Relaxed structures: Fm-3m KBr(110) on Fm-3m CeO2(110)

2 cells of KBr(110) on 3 of CeO2(110), with [001] along [1-1-2]; the film is strained by +1.5% and +1.5% in the plane and −1.0% along its normal. The learned potential PET-MAD placed the film on the substrate, for up to three pairs of terminations. DFT then relaxed up to 6 Å on each side of the interface, with the rest of the substrate held and the rest of the film rigid, and the same atoms of each slab alone.

The interface (16 Br, 30 Ce, 16 K and 60 O atoms), relaxed in r2SCAN+rVV10:
122
Lattice="3.8341 5.4222 0 -7.6681 5.4222 0 0 0 50.4" pbc="T T F"
O 0 1.415 7.354
O -3.842 3.987 7.358
O -0.008 3.988 7.358
O -3.834 6.837 7.354
O 0 6.837 7.354
O -3.843 9.41 7.358
Ce -1.916 2.706 7.483
Ce -5.75 8.128 7.483
Ce -1.916 8.128 7.483
Ce -3.833 5.419 9.118
Ce 0.001 5.419 9.118
Ce -3.833 10.841 9.118
O -1.915 1.36 9.229
O -1.917 4.057 9.23
O 1.917 4.057 9.23
O -5.748 6.782 9.229
O -1.915 6.782 9.229
O -1.917 9.479 9.23
O 0.001 1.354 11.146
O -3.835 4.06 11.145
O -0.001 4.06 11.145
O -3.833 6.776 11.146
O 0.001 6.776 11.146
O -3.835 9.482 11.145
Ce -1.917 2.711 11.19
Ce 1.918 2.711 11.19
Ce -1.916 8.133 11.19
Ce 0 0 13.054
O -1.917 1.356 13.054
O -5.751 4.067 13.054
O -1.917 4.067 13.054
O 1.917 4.067 13.054
Ce -3.834 5.422 13.054
Ce 0 5.422 13.054
O -5.751 6.778 13.054
O -1.917 6.778 13.054
O 0 1.356 14.971
Ce -1.917 2.711 14.971
Ce 1.917 2.711 14.971
O -3.834 4.067 14.971
O 0 4.067 14.971
O -3.834 6.778 14.971
O 0 6.778 14.971
Ce -1.917 8.133 14.971
O -3.834 9.489 14.971
Ce 0 0 16.888
O -1.917 1.356 16.888
O -5.751 4.067 16.888
O -1.917 4.067 16.888
O 1.917 4.067 16.888
Ce -3.834 5.422 16.888
Ce 0 5.422 16.888
O -5.751 6.778 16.888
O -1.917 6.778 16.888
O 0 1.356 18.805
Ce -1.917 2.711 18.805
Ce 1.917 2.711 18.805
O -3.834 4.067 18.805
O 0 4.067 18.805
O -3.834 6.778 18.805
O 0 6.778 18.805
Ce -1.917 8.133 18.805
O -3.834 9.489 18.805
Ce 0 0.001 20.687
O -5.74 4.067 20.71
O -1.925 4.068 20.723
O 1.915 4.07 20.724
Ce -3.83 5.42 20.698
Ce -0.004 5.426 20.697
O -5.748 6.775 20.724
O -1.909 6.777 20.723
O 1.906 6.778 20.71
O -0.043 1.348 22.615
O -3.845 4.08 22.646
O -0.031 4.058 22.645
O -3.803 6.791 22.645
O 0.013 6.769 22.644
O -3.791 9.501 22.616
Ce -1.935 2.712 22.719
Ce 1.917 2.713 22.692
Ce -1.898 8.135 22.719
O 1.958 4.14 24.441
Ce -7.665 5.424 24.369
Ce 0.003 5.388 24.427
Ce -3.83 5.459 24.428
O -5.794 6.708 24.441
O -5.757 4.122 24.589
O -1.961 4.111 24.574
O -1.872 6.738 24.571
O 1.924 6.726 24.588
K -1.83 2.482 26.909
K -1.978 8.366 26.905
Br 0.242 4.905 27.383
Br -4.063 5.962 27.383
Br 0.01 0.026 28.992
K 1.933 2.733 29.207
Br -3.821 2.727 29.5
K -1.906 5.438 29.605
K -1.891 1.391 31.642
K -5.725 4.102 31.642
Br 0.026 4.102 31.642
Br -3.808 6.813 31.642
Br 0.026 0.035 33.934
Br -3.808 2.747 33.934
K 1.943 2.747 33.934
K -1.891 5.458 33.934
K -1.891 1.391 36.225
K -5.725 4.102 36.225
Br 0.026 4.102 36.225
Br -3.808 6.813 36.225
Br 0.026 0.035 38.516
Br -3.808 2.747 38.516
K 1.943 2.747 38.516
K -1.891 5.458 38.516
Br 0.026 4.108 40.822
Br -3.808 6.819 40.822
K -1.885 1.396 40.858
K -5.719 4.107 40.858
K 1.937 2.749 42.994
K -1.897 5.46 42.994
Br -3.805 2.743 43.057
Br -7.639 5.454 43.057

The strained slab of Fm-3m KBr(110) alone (16 Br and 16 K atoms), relaxed in r2SCAN+rVV10:
32
Lattice="3.8341 5.4222 0 -7.6681 5.4222 0 0 0 30.24" pbc="T T F"
Br 0.018 4.09 7.138
Br -3.829 6.781 7.146
K -1.903 1.369 7.204
K -1.921 9.481 7.203
K 1.933 2.733 9.344
K -1.901 5.44 9.345
Br -3.82 2.729 9.385
Br -7.651 5.44 9.383
K -1.904 1.371 11.687
K -5.738 4.082 11.687
Br 0.014 4.082 11.687
Br -3.821 6.793 11.687
Br -3.821 2.726 13.978
Br -7.655 5.437 13.978
K -1.904 5.437 13.978
K -5.738 8.148 13.978
K -1.904 1.371 16.27
K -5.738 4.082 16.27
Br 0.014 4.082 16.27
Br -3.821 6.793 16.27
Br -3.821 2.726 18.561
Br -7.655 5.437 18.561
K -1.904 5.437 18.561
K -5.738 8.148 18.561
K -1.897 1.375 20.903
K -5.731 4.086 20.903
Br 0.014 4.088 20.867
Br -3.82 6.799 20.867
K 1.924 2.729 23.039
K -1.91 5.44 23.039
Br -3.818 2.723 23.102
Br -7.652 5.434 23.102
